Relaxed point defects in PdSSe (P212121)

Each is one defect in a periodic cell, named by the atoms that it adds and removes. Nearby atoms may have rearranged, and its site needn't be the most stable one. Unless it was free, the lattice is the bulk crystal's, which may come from another functional.

One interstitial Se atom (Pd16S16Se17, charge -1, atomic moments summing to 0.8 μB), loosely relaxed in r2SCAN+rVV10:
49
Lattice="5.621 -5.7304 -7.6469 5.621 5.7304 -7.6469 5.621 -5.7304 7.6469" pbc="T T T"
Pd 11.169 -2.752 -11.421
S 8.922 2.325 -10.796
Se 10.36 -0.677 -10.395
Se 6.328 2.065 -8.491
Se 11.905 -3.589 -8.329
S 7.905 -0.732 -8.268
Pd 8.543 -2.899 -7.753
Pd 5.713 -0.147 -7.678
Pd 11.319 -0.148 -7.472
Se 14.81 -5.224 -7.063
Se 9.063 -5.157 -7.014
S 10.675 -2.319 -6.941
Se 9.038 0.584 -6.844
Se 6.151 -5.273 -5.743
Se 13.453 -7.801 -4.672
S 11.825 -4.933 -4.606
Se 7.753 -7.669 -4.477
Se 7.771 -2.096 -4.451
S 6.2 0.869 -4.495
Pd 11.219 -2.775 -3.955
Pd 11.2 -8.504 -3.933
Pd 13.982 -5.556 -3.878
Pd 8.353 0.193 -3.806
Pd 5.527 -2.681 -3.561
Pd 8.475 -5.543 -3.458
S 6.273 -4.859 -3.499
S 3.328 2.321 -3.269
Se 10.632 -0.531 -3.21
Se 10.772 -6.264 -3.136
S 9.093 -3.329 -3.122
Se 4.951 -0.387 -3.11
Se 11.933 -9.215 -0.997
S 2.396 -0.77 -0.842
S 7.809 -0.77 -0.772
Se 6.21 -3.629 -0.594
Pd 11.337 -0.141 -0.57
S 7.869 -6.508 -0.535
Pd 8.507 -2.922 -0.169
Pd 5.683 -0.14 -0.051
Pd 8.571 -8.674 0.002
Pd 2.9 -2.91 -0.024
S 10.697 -2.253 0.316
S 10.778 -8.067 0.56
Se 9.126 -5.116 0.697
S 5.038 -2.229 0.715
Se 7.869 -7.827 3.022
S 6.175 -4.931 3.056
Pd 8.349 -5.545 3.722
S 3.395 -3.387 4.424

One interstitial Se atom (Pd16S16Se17, charge -3, atomic moments summing to 0.8 μB), loosely relaxed in r2SCAN+rVV10:
49
Lattice="5.621 -5.7304 -7.6469 5.621 5.7304 -7.6469 5.621 -5.7304 7.6469" pbc="T T T"
Pd 11.172 -2.761 -11.419
Se 10.205 -0.832 -10.254
Se 6.288 2.029 -8.45
Se 11.859 -3.606 -8.299
S 7.811 -0.749 -8.191
Pd 8.498 -2.916 -7.715
Pd 14.12 -2.953 -7.581
Pd 11.273 -0.162 -7.557
Pd 5.657 -0.148 -7.544
Se 9.014 -5.189 -7.015
Se 14.755 -5.227 -7.025
S 10.642 -2.315 -6.93
Se 9.03 0.584 -6.847
Se 6.129 -5.364 -5.744
Se 13.48 -7.818 -4.688
S 11.857 -4.923 -4.61
Se 7.747 -7.609 -4.473
Se 7.847 -2.05 -4.486
S 6.252 0.886 -4.515
Pd 11.28 -2.76 -3.958
Pd 11.223 -8.49 -3.938
Pd 14.034 -5.55 -3.922
Pd 8.421 0.225 -3.847
Pd 5.645 -2.631 -3.631
Pd 8.546 -5.452 -3.493
S 6.368 -4.795 -3.546
S 3.353 2.328 -3.261
S 3.409 -3.437 -3.177
Se 10.68 -0.505 -3.212
Se 10.816 -6.248 -3.116
S 9.152 -3.279 -3.13
Se 4.998 -0.359 -3.105
Se 11.888 -9.161 -0.975
S 2.412 -0.797 -0.882
Se 6.162 -3.639 -0.678
S 7.773 -0.752 -0.746
S 7.832 -6.526 -0.579
Pd 11.323 -0.161 -0.642
Pd 8.448 -2.927 -0.182
Pd 2.884 -2.923 -0.037
Pd 5.653 -0.157 -0.002
S 10.643 -2.274 0.321
S 10.729 -8.081 0.635
Se 9.035 -5.113 0.687
S 5.022 -2.266 0.703
Se 7.934 -7.85 3.016
S 6.229 -4.907 3.045
Pd 8.402 -5.561 3.694
S 3.42 -3.349 4.415

One interstitial S atom (Pd16S17Se16, charge +2), loosely relaxed in r2SCAN+rVV10:
49
Lattice="5.621 -5.7304 -7.6469 5.621 5.7304 -7.6469 5.621 -5.7304 7.6469" pbc="T T T"
Se 13.365 -2.269 -12.239
S 8.884 2.206 -10.883
Se 10.618 -0.647 -10.766
S 7.872 -0.577 -8.729
Se 12.043 -3.579 -8.482
Se 6.239 2.309 -8.416
Pd 8.526 -2.804 -8.006
Pd 5.733 0.011 -7.791
Pd 5.724 -5.74 -7.568
S 10.784 -2.205 -7.282
Se 9.109 0.661 -7.336
Se 9.104 -5.003 -7.019
S 5.154 3.549 -6.904
Se 14.746 -5.023 -6.816
S 8.275 -1.573 -5.889
Se 13.368 -2.187 -4.612
Se 13.452 -8.007 -4.493
S 6.151 -5.066 -4.492
S 11.778 -5.084 -4.54
S 6.167 0.632 -4.256
Pd 8.336 -5.74 -3.884
Pd 11.152 -2.938 -3.851
Se 7.698 -2.206 -3.911
Pd 13.94 -5.712 -3.817
Pd 5.455 -2.954 -3.761
Pd 5.516 2.802 -3.75
Pd 8.364 0.091 -3.505
Se 10.596 -6.432 -3.201
S 8.998 2.258 -3.181
S 9.096 -3.723 -3.057
Se 4.891 -0.689 -2.969
Se 10.673 -0.663 -3.026
S 3.322 2.195 -3.014
Se 11.796 -9.244 -0.801
S 8.006 -6.367 -0.661
Se 6.361 -3.467 -0.694
S 2.259 -0.614 -0.648
S 7.956 -0.668 -0.485
Pd 5.781 -5.765 -0.195
Pd 2.906 -2.769 -0.126
Pd 8.589 -8.538 -0.008
Pd 5.75 -0.036 0.016
Pd 8.573 -2.81 0.153
S 10.763 -7.863 0.605
S 5.071 -2.197 0.625
Se 9.167 -5.088 0.76
S 6.134 -5.103 3.15
Pd 5.548 -2.945 3.732
Pd 8.308 -5.697 3.893

One interstitial S atom (Pd16S17Se16, charge -2), loosely relaxed in r2SCAN+rVV10:
49
Lattice="5.621 -5.7304 -7.6469 5.621 5.7304 -7.6469 5.621 -5.7304 7.6469" pbc="T T T"
Pd 11.17 -2.763 -11.414
Se 10.191 -0.865 -10.226
Se 6.285 2.031 -8.443
Se 11.86 -3.603 -8.301
S 7.817 -0.773 -8.204
Pd 8.507 -2.935 -7.67
Pd 11.283 -0.16 -7.58
Pd 5.67 -0.156 -7.536
Se 14.77 -5.23 -7.087
Se 9.012 -5.192 -6.944
S 10.664 -2.312 -6.917
Se 9.033 0.584 -6.887
S 6.151 -5.318 -5.655
Se 13.473 -7.807 -4.686
S 11.851 -4.921 -4.594
Se 7.843 -2.046 -4.489
S 6.243 0.882 -4.519
Se 7.765 -7.629 -4.429
Pd 11.271 -2.756 -3.957
Pd 11.213 -8.483 -3.949
Pd 14.032 -5.545 -3.89
Pd 8.418 0.228 -3.862
S 6.346 -4.8 -3.707
Pd 5.641 -2.63 -3.644
Pd 8.524 -5.443 -3.493
S 3.346 2.323 -3.278
S 3.41 -3.427 -3.175
Se 10.683 -0.494 -3.234
Se 10.802 -6.244 -3.111
S 9.139 -3.273 -3.123
Se 4.987 -0.36 -3.121
Se 11.907 -9.233 -0.935
S 2.348 -0.767 -0.821
S 7.774 -0.755 -0.757
Se 6.197 -3.638 -0.694
S 7.853 -6.522 -0.591
Pd 11.31 -0.148 -0.511
Pd 8.472 -2.913 -0.168
Pd 2.873 -2.921 -0.069
Pd 8.522 -8.678 0.017
Pd 5.646 -0.146 -0.003
S 10.671 -2.248 0.342
S 10.736 -8.098 0.627
Se 9.042 -5.118 0.703
S 5.024 -2.274 0.654
Se 7.926 -7.861 3.01
S 6.212 -4.902 3.014
Pd 8.393 -5.559 3.654
S 3.42 -3.354 4.414

One interstitial S atom (Pd16S17Se16, charge -4), relaxed in r2SCAN+rVV10:
49
Lattice="5.621 -5.7304 -7.6469 5.621 5.7304 -7.6469 5.621 -5.7304 7.6469" pbc="T T T"
Pd 11.139 -2.7 -11.572
Se 10.153 -0.834 -10.326
Se 6.323 1.958 -8.412
Se 11.987 -3.635 -8.29
S 7.731 -0.894 -8.126
Pd 8.537 -3.012 -7.686
Pd 8.545 2.727 -7.717
Pd 11.315 -0.214 -7.636
Pd 5.659 -0.155 -7.362
Se 9.085 -5.273 -7.015
Se 14.943 -5.216 -7.035
S 10.692 -2.365 -6.969
Se 9.064 0.48 -6.914
S 4.987 -2.194 -6.493
S 6.221 -5.24 -5.76
Se 13.37 -7.77 -4.725
S 11.749 -4.888 -4.554
Se 7.829 -2.004 -4.494
S 6.218 0.91 -4.541
Se 7.778 -7.59 -4.433
Pd 11.163 -8.467 -3.852
Pd 13.949 -5.506 -3.924
Pd 11.19 -2.729 -3.877
S 6.288 -4.727 -3.802
Pd 5.551 -2.567 -3.787
Pd 8.369 0.264 -3.811
Pd 8.462 -5.392 -3.49
S 3.364 2.397 -3.39
S 8.976 -9.049 -3.153
S 3.348 -3.4 -3.2
Se 10.636 -0.451 -3.225
S 9.056 -3.235 -3.055
Se 4.94 -0.293 -3.117
Se 10.738 -6.214 -3.045
Se 12.164 -9.472 -1.287
S 2.423 -0.875 -0.866
Se 6.258 -3.694 -0.763
S 7.873 -0.731 -0.736
Pd 11.414 -0.236 -0.574
S 7.926 -6.543 -0.527
Pd 8.518 -2.935 -0.19
Pd 5.723 -0.195 -0.054
Pd 8.592 -8.669 0.201
S 10.703 -2.281 0.343
S 5.084 -2.334 0.582
Se 9.039 -5.093 0.778
S 6.139 -4.861 2.991
Se 7.801 -7.816 3.06
Pd 8.337 -5.511 3.648

One interstitial S atom (Pd16S17Se16, charge -1, atomic moments summing to 0.8 μB), loosely relaxed in r2SCAN+rVV10:
49
Lattice="5.621 -5.7304 -7.6469 5.621 5.7304 -7.6469 5.621 -5.7304 7.6469" pbc="T T T"
Pd 11.178 -2.753 -11.396
Se 10.333 -0.722 -10.337
Se 6.301 2.047 -8.465
Se 11.871 -3.594 -8.323
S 7.87 -0.757 -8.233
Pd 8.523 -2.919 -7.695
Pd 5.694 -0.156 -7.611
Pd 11.305 -0.145 -7.537
Se 14.763 -5.221 -7.112
Se 9.033 -5.179 -6.972
S 10.673 -2.308 -6.934
Se 9.039 0.588 -6.87
S 6.144 -5.312 -5.68
Se 13.471 -7.797 -4.666
S 11.836 -4.925 -4.593
Se 7.811 -2.086 -4.473
S 6.215 0.876 -4.499
Se 7.772 -7.662 -4.427
Pd 11.212 -8.49 -3.943
Pd 14.006 -5.546 -3.862
Pd 11.24 -2.765 -3.948
Pd 8.386 0.2 -3.849
S 6.295 -4.848 -3.726
Pd 5.584 -2.666 -3.614
Pd 8.482 -5.498 -3.457
S 3.339 2.317 -3.268
S 3.358 -3.407 -3.163
Se 10.656 -0.513 -3.226
Se 10.779 -6.253 -3.123
S 9.111 -3.308 -3.106
Se 4.972 -0.387 -3.114
Se 11.92 -9.235 -0.946
S 2.359 -0.766 -0.82
S 7.791 -0.765 -0.764
Se 6.214 -3.626 -0.657
S 7.868 -6.502 -0.573
Pd 11.321 -0.142 -0.511
Pd 2.887 -2.917 -0.057
Pd 8.494 -2.913 -0.147
Pd 8.533 -8.667 -0.014
Pd 5.663 -0.139 -0.019
S 10.692 -2.25 0.348
S 10.745 -8.083 0.594
Se 9.088 -5.118 0.707
S 5.032 -2.256 0.669
Se 7.891 -7.837 3.02
S 6.196 -4.915 3.039
Pd 8.37 -5.55 3.703
S 3.417 -3.386 4.415

One interstitial S atom (Pd16S17Se16, charge -3, atomic moments summing to 0.8 μB), loosely relaxed in r2SCAN+rVV10:
49
Lattice="5.621 -5.7304 -7.6469 5.621 5.7304 -7.6469 5.621 -5.7304 7.6469" pbc="T T T"
Pd 11.167 -2.77 -11.429
Se 10.189 -0.869 -10.235
Se 6.285 2.031 -8.425
Se 11.848 -3.597 -8.306
S 7.814 -0.764 -8.167
Pd 8.503 -2.927 -7.664
Pd 14.11 -2.939 -7.604
Pd 11.284 -0.157 -7.599
Pd 5.669 -0.148 -7.517
Se 14.758 -5.205 -7.06
Se 9.018 -5.203 -6.993
S 10.656 -2.302 -6.918
Se 9.052 0.594 -6.864
S 6.157 -5.354 -5.693
Se 13.461 -7.815 -4.686
S 11.845 -4.924 -4.583
Se 7.846 -2.05 -4.495
S 6.251 0.875 -4.519
Se 7.757 -7.622 -4.443
Pd 11.208 -8.486 -3.931
Pd 14.027 -5.553 -3.898
Pd 11.266 -2.759 -3.94
Pd 8.419 0.22 -3.857
S 6.348 -4.81 -3.736
Pd 5.637 -2.641 -3.669
Pd 8.524 -5.447 -3.485
S 3.345 2.324 -3.275
S 3.41 -3.437 -3.18
Se 10.686 -0.496 -3.209
Se 10.799 -6.245 -3.092
S 9.134 -3.276 -3.114
Se 4.986 -0.369 -3.116
Se 11.9 -9.173 -0.942
S 2.397 -0.787 -0.873
Se 6.2 -3.633 -0.709
S 7.794 -0.736 -0.736
S 7.848 -6.507 -0.618
Pd 11.328 -0.164 -0.571
Pd 2.895 -2.923 -0.07
Pd 8.47 -2.915 -0.149
Pd 5.662 -0.145 0.005
S 10.666 -2.264 0.37
S 10.723 -8.084 0.646
Se 9.035 -5.117 0.691
S 5.037 -2.271 0.651
Se 7.918 -7.862 3.017
S 6.214 -4.9 3.03
Pd 8.394 -5.56 3.658
S 3.411 -3.357 4.417

Pd in place of one Se atom (Pd17S16Se15, charge -2), loosely relaxed in r2SCAN+rVV10:
48
Lattice="5.621 -5.7304 -7.6469 5.621 5.7304 -7.6469 5.621 -5.7304 7.6469" pbc="T T T"
Se 13.356 -2.171 -12.218
S 8.895 2.193 -10.961
Se 10.509 -0.632 -10.865
Se 12.025 -3.486 -8.484
Se 6.354 -3.518 -8.377
Se 6.371 2.203 -8.413
S 8.017 -0.669 -8.262
Pd 8.638 -2.848 -7.699
Pd 5.826 -0.048 -7.626
Se 9.285 -5.104 -7.04
S 5.182 -2.194 -6.993
S 10.824 -2.236 -7.036
S 5.193 3.501 -7.004
Se 14.764 -5.109 -6.927
Se 9.216 0.653 -6.892
S 6.008 0.711 -4.661
Se 13.245 -7.998 -4.566
Se 7.747 -2.226 -4.617
S 6.113 -5.038 -4.549
S 11.672 -5.006 -4.403
Se 13.19 -2.079 -4.39
Pd 5.43 -2.887 -4.007
Pd 8.192 0.074 -4.041
Pd 5.452 2.849 -3.963
Pd 13.838 -5.715 -3.901
Pd 8.265 -5.643 -3.796
Pd 11.027 -2.879 -3.609
Pd 2.624 0.045 -3.496
Se 4.967 -0.62 -3.182
S 8.849 2.127 -3.197
S 3.302 2.257 -3.207
Se 10.492 -6.39 -3.117
S 8.829 -3.465 -3.096
Pd 10.036 -0.472 -2.367
S 8.202 -0.703 -0.864
Se 6.385 -3.571 -0.799
S 2.361 -0.686 -0.669
S 7.99 -6.425 -0.635
Pd 5.86 -0.08 -0.32
Pd 8.653 -2.866 -0.089
Pd 8.641 -8.582 -0.028
Pd 5.815 -5.796 0.009
Pd 3.02 -2.836 -0.047
Pd 0.204 -0.051 0.06
S 5.233 -2.182 0.517
Se 9.167 -5.103 0.744
S 5.923 -5.269 3.747
Pd 5.433 -2.963 3.929

Pd in place of one Se atom (Pd17S16Se15, charge -4), relaxed in r2SCAN+rVV10:
48
Lattice="5.621 -5.7304 -7.6469 5.621 5.7304 -7.6469 5.621 -5.7304 7.6469" pbc="T T T"
Se 13.362 -2.181 -12.15
S 8.934 2.178 -10.956
Se 10.525 -0.606 -10.81
Se 11.982 -3.479 -8.456
Se 6.344 -3.506 -8.352
Se 6.354 2.212 -8.429
S 8.009 -0.658 -8.244
Pd 8.593 -2.842 -7.618
Pd 5.794 -0.064 -7.645
Se 9.212 -5.094 -6.965
Se 14.71 -5.137 -6.985
S 5.156 -2.203 -6.964
S 10.793 -2.258 -6.944
Se 9.172 0.647 -6.809
S 5.938 0.776 -4.714
Se 13.282 -8.003 -4.569
Se 7.781 -2.23 -4.59
S 6.163 -5.051 -4.506
S 11.68 -5.028 -4.371
Se 13.223 -2.087 -4.377
Pd 8.175 0.131 -4.241
Pd 5.483 -2.894 -3.975
Pd 13.858 -5.721 -3.907
Pd 5.462 2.863 -3.852
Pd 8.3 -5.655 -3.715
Pd 11.1 -2.87 -3.481
Pd 2.671 0.041 -3.496
Se 5.019 -0.602 -3.174
S 3.302 2.255 -3.16
Se 10.53 -6.434 -3.075
S 8.882 -3.459 -3.055
S 8.952 2.027 -3.093
Pd 10.043 -0.332 -2.458
S 8.209 -0.721 -0.963
Se 6.336 -3.599 -0.753
S 7.95 -6.42 -0.621
S 2.332 -0.672 -0.63
Pd 5.753 -0.075 -0.367
Pd 8.623 -8.572 -0.056
Pd 8.639 -2.876 -0.108
Pd 2.985 -2.822 0.026
Pd 0.161 -0.035 0.024
Pd 5.793 -5.816 0.095
S 5.228 -2.174 0.538
S 10.778 -2.212 0.625
Se 9.164 -5.106 0.767
S 6.001 -5.258 3.671
Pd 5.483 -2.984 3.918

Pd in place of one S atom (Pd17S15Se16, charge -4), loosely relaxed in r2SCAN+rVV10:
48
Lattice="5.621 -5.7304 -7.6469 5.621 5.7304 -7.6469 5.621 -5.7304 7.6469" pbc="T T T"
Pd 11.239 -0.033 -15.243
Se 10.757 -0.425 -11.223
S 8.965 2.085 -10.787
Se 11.713 -3.512 -8.383
Se 6.225 -3.516 -8.333
Se 6.222 2.224 -8.337
S 7.826 -0.636 -8.239
Pd 11.238 -0.013 -7.706
Pd 5.619 -0.021 -7.613
Pd 11.269 -5.765 -7.539
Pd 8.432 -2.789 -7.529
Se 14.582 -5.067 -6.981
S 10.662 -2.148 -6.968
Se 9.036 0.678 -6.872
Se 8.886 -5.038 -6.679
Pd 6.817 -5.124 -5.114
Se 7.824 -7.776 -4.524
S 11.755 -5.117 -4.446
Se 7.758 -2.395 -4.386
S 6.219 0.684 -4.434
Pd 14.01 -5.658 -4.096
Pd 5.59 2.89 -3.911
Pd 11.23 -2.922 -3.803
Pd 8.367 -0.025 -3.793
Pd 2.797 0.087 -3.806
Pd 5.563 -3 -3.483
Pd 8.562 -5.773 -3.3
S 9.037 2.165 -3.231
S 3.413 2.278 -3.226
Se 10.64 -0.671 -3.107
Se 5.002 -0.602 -3.089
S 9.117 -3.559 -3.039
Se 10.894 -6.513 -2.893
Se 6.156 -3.507 -0.876
S 7.793 -6.385 -0.799
S 7.815 -0.669 -0.724
S 2.22 -0.627 -0.535
Pd 8.415 -8.553 -0.144
Pd 8.438 -2.828 -0.131
Pd 2.809 -2.801 0.111
S 10.581 -7.926 0.625
S 10.591 -2.202 0.633
Se 8.938 -5.095 0.66
S 5.033 -2.208 0.657
Se 7.832 -2.246 2.994
S 6.2 -5.114 3.14
Se 7.881 -7.949 3.155
Pd 5.61 -2.956 3.76

Se in place of one Pd atom (Pd15S16Se17, charge -2), loosely relaxed in r2SCAN+rVV10:
48
Lattice="5.621 -5.7304 -7.6469 5.621 5.7304 -7.6469 5.621 -5.7304 7.6469" pbc="T T T"
S 8.914 2.192 -10.768
Se 10.556 -0.701 -10.71
Se 6.578 -3.58 -8.851
Se 11.941 -3.504 -8.342
Se 6.258 2.247 -8.258
S 7.805 -0.705 -8.216
Se 5.86 -5.523 -7.836
Pd 8.561 -2.812 -7.64
Pd 5.68 -0.021 -7.496
Se 9.155 -5.111 -6.991
S 10.738 -2.198 -6.972
Se 14.752 -4.991 -6.866
Se 9.077 0.621 -6.917
S 5.04 3.401 -6.776
S 4.938 -2.055 -6.63
Se 7.793 -7.92 -4.578
Se 13.374 -7.927 -4.552
Se 7.718 -2.256 -4.592
Se 13.371 -2.243 -4.537
S 6.114 0.647 -4.515
S 6.105 -5.065 -4.39
S 11.754 -5.101 -4.441
Pd 5.501 2.835 -3.988
Pd 11.114 -2.941 -3.893
Pd 8.295 0.018 -3.931
Pd 8.308 -5.688 -3.775
Pd 13.927 -5.697 -3.751
Pd 5.461 -2.899 -3.816
Se 10.528 -0.69 -3.253
S 3.387 2.183 -3.28
S 8.936 -3.531 -3.199
S 8.935 2.157 -3.232
Se 10.555 -6.418 -3.08
Se 4.929 -0.63 -3.104
S 2.511 -0.732 -0.774
Se 6.309 -3.529 -0.748
S 7.903 -6.38 -0.608
S 7.978 -0.618 -0.566
Pd 5.719 -5.775 0.015
Pd 2.955 -2.831 0.02
Pd 8.526 -2.816 0.028
Pd 5.799 -0.043 0.043
Pd 8.513 -8.497 0.102
S 5.144 -2.217 0.63
Se 9.057 -5.047 0.764
S 6.124 -5.074 3.079
Pd 8.311 -5.694 3.769
Pd 5.5 -2.937 3.794

Se in place of one Pd atom (Pd15S16Se17, charge -1, atomic moments summing to 0.7 μB), loosely relaxed in r2SCAN+rVV10:
48
Lattice="5.621 -5.7304 -7.6469 5.621 5.7304 -7.6469 5.621 -5.7304 7.6469" pbc="T T T"
Se 13.382 -2.198 -12.182
S 8.905 2.193 -10.767
Se 10.537 -0.696 -10.659
Se 6.474 -3.528 -8.695
Se 11.94 -3.503 -8.362
S 7.864 -0.669 -8.252
Se 6.253 2.27 -8.29
Se 5.827 -5.611 -7.733
Pd 8.572 -2.798 -7.659
Pd 5.713 -0.029 -7.597
Se 9.159 -5.087 -6.977
S 10.748 -2.185 -6.996
Se 14.716 -5.022 -6.876
S 5.06 -2.14 -6.869
Se 9.094 0.66 -6.929
S 5.036 3.385 -6.779
Se 7.705 -2.25 -4.563
Se 13.369 -7.93 -4.543
S 11.758 -5.092 -4.46
Se 13.384 -2.24 -4.546
S 6.111 0.655 -4.478
S 6.104 -5.076 -4.333
Pd 11.116 -2.932 -3.911
Pd 8.293 0.018 -3.902
Pd 5.492 2.823 -3.87
Pd 8.307 -5.693 -3.759
Pd 13.924 -5.697 -3.752
Pd 5.476 -2.915 -3.753
S 8.952 -3.53 -3.207
Se 10.538 -0.681 -3.245
S 3.336 2.175 -3.239
S 8.94 2.157 -3.217
Se 10.562 -6.408 -3.102
Se 4.924 -0.642 -3.096
S 2.485 -0.679 -0.759
Se 6.303 -3.516 -0.747
S 7.913 -6.39 -0.648
S 7.965 -0.643 -0.584
Pd 8.543 -8.52 0.023
Pd 5.733 -5.765 -0.006
Pd 2.951 -2.802 -0.004
Pd 8.524 -2.828 0.022
Pd 5.792 -0.037 0.029
S 5.136 -2.202 0.629
Se 9.084 -5.073 0.72
S 6.128 -5.067 3.083
Pd 8.304 -5.698 3.782
Pd 5.498 -2.932 3.786

S in place of one Pd atom (Pd15S17Se16, charge -2), relaxed in r2SCAN+rVV10:
48
Lattice="5.621 -5.7304 -7.6469 5.621 5.7304 -7.6469 5.621 -5.7304 7.6469" pbc="T T T"
S 8.913 2.184 -10.79
Se 10.557 -0.688 -10.741
Se 6.52 -3.59 -8.807
Se 11.965 -3.513 -8.317
Se 6.257 2.24 -8.267
S 7.809 -0.705 -8.221
S 5.849 -5.424 -7.898
Pd 11.435 -5.772 -7.556
Pd 8.532 -2.825 -7.631
Pd 5.701 -0.019 -7.47
Se 9.13 -5.133 -7.018
S 10.716 -2.205 -6.988
Se 14.844 -5.001 -6.881
Se 9.08 0.621 -6.92
S 5.073 3.446 -6.8
S 4.976 -2.073 -6.634
Se 7.781 -7.928 -4.587
Se 7.715 -2.25 -4.603
Se 13.366 -7.942 -4.549
S 11.745 -5.102 -4.462
Se 13.357 -2.24 -4.541
S 6.109 0.652 -4.51
S 6.106 -5.068 -4.439
Pd 5.491 2.841 -3.999
Pd 5.447 -2.901 -3.857
Pd 11.094 -2.943 -3.918
Pd 8.295 0.018 -3.931
Pd 8.307 -5.688 -3.817
Pd 13.924 -5.701 -3.787
S 3.375 2.186 -3.257
S 8.924 -3.539 -3.211
Se 10.521 -0.7 -3.224
S 8.924 2.157 -3.229
Se 10.547 -6.412 -3.09
Se 4.929 -0.64 -3.095
S 2.5 -0.739 -0.813
Se 6.329 -3.533 -0.726
S 7.919 -6.388 -0.569
S 7.996 -0.615 -0.528
Pd 5.732 -5.776 0.044
Pd 2.953 -2.831 0.007
Pd 8.544 -2.809 0.074
Pd 8.524 -8.51 0.165
S 5.138 -2.217 0.629
Se 9.075 -5.044 0.793
S 6.117 -5.077 3.119
Pd 8.303 -5.697 3.791
Pd 5.483 -2.931 3.784
